Relaxed structures from a DFT study of interstitial H in a stack of monoclinic HfO2(010) between Mo(110) electrodes with 5.6 more O per nm²

They can include metastable forms and reference structures, such as a clean host or a free molecule. Learned potentials proposed many of the starting structures, and made any amorphous part.

A periodic cell (HHf56Mo75O124), relaxed in r2SCAN:
256
Lattice="10.59 0 0 -1.6816 10.0883 0 -0.1836 -0.7258 30.254" pbc="T T T"
Mo 4.975 2.486 0.04
Mo 7.861 5.639 0
Mo 7.56 0.491 0.093
Mo 7.626 3.087 0.08
Mo -0.214 3.831 0.117
Mo -0.065 6.454 0.067
Mo 8.115 8.338 0.056
Mo 0.191 9.118 0.101
Mo 0.77 0.036 2.138
Mo 6.172 1.384 2.14
Mo 3.747 3.435 2.131
Mo 3.991 6.119 2.121
Mo 4.225 8.786 2.109
Mo 6.978 9.492 2.14
Mo 3.483 0.724 2.154
Mo 8.948 2.097 2.224
Mo 1.023 2.714 2.164
Mo 6.443 4.104 2.235
Mo 9.126 4.776 2.239
Mo 1.291 5.443 2.213
Mo 6.653 6.778 2.203
Mo -1.18 7.417 2.217
Mo 1.532 8.095 2.189
Mo 7.404 0.408 4.381
Mo 10.073 1.126 4.369
Mo 2.262 1.759 4.381
Mo 4.945 2.418 4.367
Mo 7.652 3.098 4.381
Mo -0.202 3.775 4.43
Mo 2.51 4.455 4.382
Mo 5.188 5.102 4.402
Mo 7.923 5.767 4.434
Mo 0.046 6.442 4.432
Mo 2.777 7.134 4.4
Mo 5.471 7.791 4.388
Mo 8.142 8.429 4.412
Mo 0.375 9.116 4.388
Mo 3.035 9.806 4.363
H -1.256 9.726 4.954
Mo 6.201 1.386 6.518
Mo 1.065 2.766 6.543
Mo 3.505 0.743 6.589
Mo 8.914 2.064 6.612
Mo 3.728 3.439 6.648
Mo 6.406 4.087 6.566
Mo 9.168 4.77 6.627
Mo 6.669 6.771 6.626
Mo 1.531 8.132 6.63
Mo 4.249 8.812 6.612
Mo 6.939 9.441 6.635
Mo 0.787 0.04 6.729
Mo 1.275 5.46 6.67
Mo 3.969 6.129 6.659
Mo -1.191 7.416 6.702
Mo 3.063 9.841 8.646
Mo 10.191 1.3 8.685
Mo 5.024 2.367 8.724
Mo 7.583 2.947 8.695
Mo 7.861 5.63 8.744
Mo 7.403 0.396 8.844
Mo 2.257 1.735 8.802
Mo 2.426 4.308 8.822
Mo 5.276 5.104 8.846
Mo 0.27 9.187 8.764
Mo -0.208 3.905 8.863
Mo 0.078 6.533 8.95
Mo 2.697 7.234 8.89
Mo 5.456 7.775 8.854
Mo 7.996 8.428 8.916
O 9.32 0.092 9.993
O 3.556 5.456 10.069
O 9.424 5.413 10.22
O -0.931 8.136 10.242
O 4.064 7.918 10.538
O 2.126 0.263 10.636
O -0.246 2.534 10.55
O 2.391 2.913 10.553
O 6.527 5.269 10.612
O 6.801 7.861 10.592
O 5.001 2.787 10.698
O 7.756 2.943 10.693
O 1.367 7.112 10.655
O 7.013 0.368 10.942
Hf 8.798 1.418 11.546
Hf 3.648 1.48 11.514
Hf 8.055 6.43 11.534
Hf 2.924 6.449 11.748
Hf 0.295 8.679 11.909
Hf 0.967 3.433 11.976
Hf 6.332 3.633 11.992
Hf 5.47 8.742 11.986
O 2.074 9.713 12.49
O 2.613 4.687 12.638
O 8.876 -0.304 12.698
O 7.968 4.803 12.748
O -1.175 7.358 12.889
O -0.411 2.244 13.062
O 2.254 2.195 13.058
O 4.89 2.292 13.124
O 6.762 7.305 13.125
O 4.122 7.386 13.098
O 7.549 2.294 13.16
O 1.492 7.356 13.177
O 0.068 4.751 13.32
O 5.299 4.823 13.354
O -0.647 9.759 13.406
O 6.295 -0.304 13.572
Hf 3.674 3.695 14.127
Hf 8.974 3.693 14.124
Hf 8.17 8.706 14.083
Hf 2.866 8.776 14.171
Hf 0.158 6.44 14.539
Hf 0.975 1.365 14.584
Hf 6.268 1.439 14.604
Hf 5.467 6.473 14.582
O 9.852 0.339 15.234
O 4.492 0.406 15.237
O 3.709 5.422 15.234
O 9.032 5.407 15.241
O 2.397 2.796 15.582
O 7.71 2.822 15.635
O -1.042 7.836 15.64
O 6.893 7.865 15.618
O -0.235 2.804 15.677
O 5.039 2.848 15.718
O 1.592 7.866 15.65
O 4.236 7.857 15.706
O 1.077 5.399 16.013
O 6.375 5.402 16.042
O 1.883 0.367 16.09
O 7.173 0.395 16.117
Hf 3.622 1.443 16.749
Hf 8.936 1.419 16.72
Hf 2.807 6.472 16.725
Hf 8.106 6.471 16.712
Hf 1.047 3.678 17.145
Hf 6.354 3.68 17.169
Hf 0.224 8.705 17.152
Hf 5.522 8.727 17.166
O 3.644 -0.313 17.826
O 8.949 -0.316 17.82
O 2.794 4.722 17.808
O 8.093 4.737 17.82
O -0.371 2.29 18.195
O 4.922 2.287 18.218
O -1.205 7.341 18.179
O 4.084 7.336 18.211
O 2.268 2.298 18.272
O 7.575 2.292 18.283
O 1.441 7.325 18.285
O 6.738 7.33 18.275
O 0.151 4.734 18.639
O 1.009 -0.325 18.67
O 6.299 -0.328 18.682
O 5.442 4.737 18.656
Hf 3.703 3.696 19.317
Hf 8.999 3.686 19.305
Hf 2.863 8.727 19.316
Hf 8.166 8.726 19.31
Hf 0.993 1.414 19.746
Hf 5.444 6.477 19.747
Hf 6.294 1.421 19.752
Hf 0.158 6.46 19.753
O 4.55 0.37 20.423
O 9.844 0.375 20.408
O 3.7 5.428 20.408
O 8.998 5.429 20.396
O 2.427 2.807 20.791
O 7.718 2.819 20.781
O 1.582 7.865 20.794
O 6.873 7.872 20.784
O -0.224 2.817 20.859
O 5.069 2.815 20.865
O -1.063 7.856 20.866
O 4.226 7.854 20.893
O 1.066 5.414 21.241
O 6.351 5.429 21.236
O 1.901 0.379 21.259
O 7.201 0.379 21.253
Hf 3.644 1.42 21.905
Hf 8.942 1.435 21.9
Hf 2.798 6.479 21.919
Hf 8.089 6.483 21.893
Hf 1.068 3.661 22.331
Hf 6.354 3.689 22.319
Hf 0.227 8.722 22.34
Hf 5.506 8.729 22.349
O 3.637 -0.302 23.041
O 8.936 -0.296 23.02
O 2.804 4.73 22.995
O 8.096 4.742 22.966
O -0.351 2.275 23.375
O 4.924 2.288 23.371
O 7.576 2.298 23.418
O 1.433 7.334 23.431
O 4.069 7.348 23.43
O 6.723 7.338 23.435
O -1.213 7.353 23.382
O 2.286 2.288 23.478
O 6.261 -0.302 23.823
O 0.161 4.73 23.805
O 5.444 4.73 23.825
O 1.029 -0.31 23.859
Hf 3.7 3.682 24.479
Hf 9.002 3.699 24.451
Hf 2.871 8.767 24.532
Hf 8.185 8.756 24.472
Hf 6.272 1.451 24.906
Hf 0.165 6.441 24.904
Hf 5.455 6.453 24.932
Hf 1.032 1.401 24.988
O 3.73 5.366 25.63
O 9.008 5.429 25.567
O 9.956 0.32 25.691
O 4.612 0.365 25.733
O 7.681 2.877 25.886
O 1.599 7.806 25.918
O 6.932 7.871 25.909
O -0.267 2.816 25.982
O 5.078 2.828 26.008
O 2.379 2.88 25.994
O -1.021 7.855 26.085
O 4.253 7.778 26.18
O 7.3 0.34 26.257
O 1.031 5.411 26.431
O 6.4 5.478 26.413
O 2.091 0.366 26.47
Hf 8.879 1.521 27.032
Hf 3.684 1.67 27.149
Hf 2.784 6.37 27.119
Hf 8.159 6.505 27.119
Hf 0.3 8.657 27.426
Hf 5.684 8.762 27.368
Hf 6.417 3.744 27.509
Hf 0.876 3.615 27.577
O 8.081 4.833 28.221
O 7.388 2.186 28.314
O 8.701 -0.09 28.386
O 1.966 7.801 28.448
O -0.459 2.234 28.486
O 2.168 2.347 28.515
O 4.722 3.062 28.498
O 2.14 4.946 28.533
O 6.801 7.385 28.482
O -0.892 7.21 28.651
O 3.946 0.481 28.833
O 4.213 6.067 28.82
O 1.099 -0.268 28.918
O 4.494 8.795 29.023
Mo 9.922 0.384 30.064
Mo 2.111 1.009 30.208
Mo 2.181 3.667 30.231
Mo 5.009 4.463 30.163
Mo 2.487 6.342 30.162
Mo 5.392 7.067 30.169
Mo 2.667 8.998 30.182

A periodic cell (HHf56Mo75O124), relaxed in r2SCAN:
256
Lattice="10.59 0 0 -1.6816 10.0883 0 -0.1836 -0.7258 30.254" pbc="T T T"
Mo 4.967 2.485 0.046
Mo 7.858 5.638 0.001
Mo 8.122 8.328 0.035
Mo 7.55 0.503 0.076
Mo 7.631 3.097 0.084
Mo -0.213 3.825 0.121
Mo -0.06 6.459 0.077
Mo 0.195 9.116 0.105
Mo 0.775 0.039 2.149
Mo 6.165 1.387 2.136
Mo 3.748 3.439 2.133
Mo 3.987 6.123 2.118
Mo 4.215 8.787 2.111
Mo 6.977 9.491 2.068
Mo 3.474 0.722 2.162
Mo 8.945 2.107 2.229
Mo 1.023 2.718 2.169
Mo 6.44 4.108 2.241
Mo 9.13 4.777 2.244
Mo 1.289 5.45 2.218
Mo 6.659 6.779 2.206
Mo -1.183 7.417 2.217
Mo 1.526 8.102 2.207
H 7.307 9.89 3.841
Mo 7.342 0.429 4.408
Mo 10.153 1.118 4.414
Mo 2.254 1.755 4.382
Mo 4.933 2.423 4.371
Mo 7.658 3.1 4.386
Mo -0.203 3.78 4.432
Mo 2.511 4.461 4.384
Mo 5.189 5.108 4.401
Mo 7.922 5.772 4.436
Mo 0.051 6.447 4.437
Mo 2.772 7.141 4.404
Mo 5.459 7.79 4.39
Mo 0.307 9.136 4.418
Mo 3.012 9.814 4.369
Mo 8.227 8.418 4.458
Mo 6.191 1.391 6.532
Mo 1.063 2.775 6.549
Mo 3.492 0.752 6.594
Mo 8.911 2.068 6.615
Mo 3.725 3.444 6.647
Mo 6.398 4.093 6.567
Mo 9.169 4.774 6.632
Mo 6.67 6.776 6.631
Mo 1.522 8.138 6.63
Mo 4.241 8.815 6.622
Mo 6.955 9.446 6.646
Mo 0.773 0.039 6.659
Mo 1.272 5.467 6.669
Mo 3.966 6.133 6.663
Mo -1.198 7.424 6.7
Mo 10.199 1.299 8.679
Mo 5.022 2.374 8.727
Mo 7.581 2.951 8.698
Mo 7.856 5.629 8.743
Mo 0.256 9.195 8.742
Mo 3.055 9.843 8.653
Mo 7.396 0.396 8.845
Mo 2.243 1.736 8.794
Mo 2.412 4.312 8.833
Mo 5.273 5.106 8.845
Mo -0.199 3.906 8.868
Mo 2.699 7.235 8.895
Mo 5.453 7.781 8.853
Mo 7.998 8.439 8.915
Mo 0.082 6.546 8.956
O 9.323 0.096 9.992
O 3.553 5.456 10.072
O 9.421 5.418 10.216
O -0.927 8.134 10.235
O -0.248 2.533 10.548
O 4.068 7.913 10.543
O 2.129 0.259 10.633
O 2.392 2.908 10.55
O 6.525 5.271 10.615
O 6.805 7.864 10.591
O 4.999 2.788 10.7
O 7.757 2.944 10.695
O 1.368 7.111 10.661
O 7.013 0.367 10.944
Hf 8.8 1.417 11.546
Hf 3.648 1.478 11.515
Hf 8.053 6.429 11.536
Hf 2.925 6.447 11.753
Hf 0.298 8.679 11.903
Hf 0.967 3.433 11.974
Hf 6.332 3.633 11.993
Hf 5.472 8.741 11.987
O 2.077 9.711 12.489
O 2.614 4.684 12.639
O 8.879 -0.305 12.697
O 7.968 4.803 12.749
O -1.174 7.358 12.886
O -0.41 2.243 13.061
O 2.254 2.194 13.057
O 4.891 2.291 13.125
O 6.764 7.304 13.125
O 4.124 7.385 13.102
O 7.55 2.294 13.161
O 1.494 7.355 13.179
O 0.069 4.751 13.319
O 5.3 4.822 13.355
O -0.645 9.758 13.406
O 6.297 -0.305 13.572
Hf 3.676 3.693 14.128
Hf 8.976 3.691 14.124
Hf 8.173 8.705 14.082
Hf 2.868 8.775 14.172
Hf 0.16 6.439 14.538
Hf 0.977 1.363 14.583
Hf 6.269 1.438 14.604
Hf 5.469 6.473 14.584
O 9.854 0.338 15.234
O 4.493 0.405 15.237
O 3.711 5.421 15.235
O 9.034 5.406 15.241
O 2.398 2.795 15.582
O 7.712 2.821 15.635
O -1.041 7.835 15.639
O 6.895 7.864 15.618
O -0.234 2.803 15.677
O 5.04 2.847 15.718
O 1.593 7.865 15.651
O 4.237 7.856 15.707
O 1.078 5.398 16.012
O 6.376 5.4 16.042
O 1.884 0.366 16.09
O 7.175 0.394 16.118
Hf 3.623 1.442 16.749
Hf 8.938 1.418 16.719
Hf 2.808 6.471 16.725
Hf 8.107 6.469 16.712
Hf 1.048 3.677 17.144
Hf 6.356 3.679 17.169
Hf 0.225 8.704 17.152
Hf 5.523 8.726 17.166
O 3.645 -0.314 17.826
O 8.95 -0.317 17.82
O 2.794 4.721 17.808
O 8.094 4.736 17.82
O -0.369 2.288 18.195
O 4.924 2.286 18.218
O -1.204 7.34 18.179
O 4.085 7.334 18.211
O 2.269 2.297 18.272
O 7.576 2.291 18.283
O 1.442 7.324 18.285
O 6.74 7.329 18.275
O 0.152 4.733 18.638
O 1.011 -0.327 18.67
O 6.301 -0.33 18.682
O 5.443 4.735 18.656
Hf 3.704 3.694 19.316
Hf 9.001 3.685 19.305
Hf 2.864 8.726 19.316
Hf 8.167 8.724 19.31
Hf 0.994 1.412 19.745
Hf 5.445 6.476 19.747
Hf 6.295 1.419 19.752
Hf 0.159 6.459 19.753
O 4.551 0.369 20.423
O 9.845 0.374 20.408
O 3.701 5.426 20.408
O 9 5.427 20.396
O 2.428 2.806 20.791
O 7.72 2.818 20.781
O 1.583 7.864 20.793
O 6.874 7.871 20.784
O -0.223 2.816 20.859
O 5.07 2.814 20.865
O -1.062 7.855 20.866
O 4.227 7.852 20.893
O 1.067 5.413 21.24
O 6.353 5.428 21.235
O 1.902 0.378 21.259
O 7.202 0.378 21.253
Hf 3.645 1.418 21.905
Hf 8.943 1.434 21.899
Hf 2.799 6.477 21.919
Hf 8.09 6.482 21.893
Hf 1.069 3.66 22.331
Hf 6.355 3.688 22.319
Hf 0.228 8.72 22.339
Hf 5.506 8.728 22.349
O 3.638 -0.303 23.041
O 8.937 -0.297 23.02
O 2.805 4.729 22.996
O 8.097 4.74 22.966
O -0.35 2.274 23.375
O 4.924 2.287 23.371
O 7.577 2.297 23.419
O 1.434 7.333 23.43
O 4.069 7.347 23.43
O 6.723 7.336 23.434
O -1.212 7.352 23.381
O 2.287 2.287 23.479
O 6.262 -0.303 23.823
O 0.161 4.729 23.802
O 5.444 4.728 23.824
O 1.03 -0.312 23.859
Hf 9.003 3.696 24.45
Hf 3.7 3.68 24.48
Hf 2.872 8.765 24.532
Hf 8.186 8.754 24.471
Hf 6.272 1.451 24.906
Hf 0.166 6.44 24.903
Hf 5.456 6.451 24.93
Hf 1.033 1.399 24.988
O 3.732 5.364 25.631
O 9.009 5.427 25.565
O 9.956 0.319 25.692
O 4.612 0.363 25.733
O 7.683 2.875 25.887
O 1.599 7.805 25.917
O 6.932 7.869 25.906
O -0.266 2.814 25.981
O 5.079 2.826 26.009
O 2.379 2.879 25.994
O -1.02 7.853 26.084
O 4.254 7.777 26.178
O 7.301 0.339 26.256
O 1.032 5.409 26.427
O 6.402 5.474 26.411
O 2.091 0.365 26.472
Hf 8.88 1.52 27.032
Hf 2.783 6.369 27.119
Hf 8.16 6.501 27.114
Hf 3.685 1.669 27.151
Hf 0.301 8.656 27.428
Hf 5.684 8.76 27.363
Hf 6.418 3.741 27.511
Hf 0.876 3.615 27.576
O 8.083 4.832 28.221
O 7.386 2.181 28.318
O 8.704 -0.093 28.385
O 1.969 7.803 28.443
O -0.461 2.237 28.485
O 2.169 2.349 28.514
O 4.724 3.06 28.5
O 2.133 4.949 28.535
O 6.798 7.38 28.475
O -0.891 7.212 28.65
O 3.942 0.481 28.836
O 4.21 6.062 28.82
O 1.098 -0.269 28.922
O 4.493 8.791 29.017
Mo 9.925 0.388 30.064
Mo 2.103 1.018 30.209
Mo 2.177 3.668 30.231
Mo 5.012 4.466 30.162
Mo 2.484 6.345 30.165
Mo 5.388 7.064 30.165
Mo 2.662 8.997 30.184
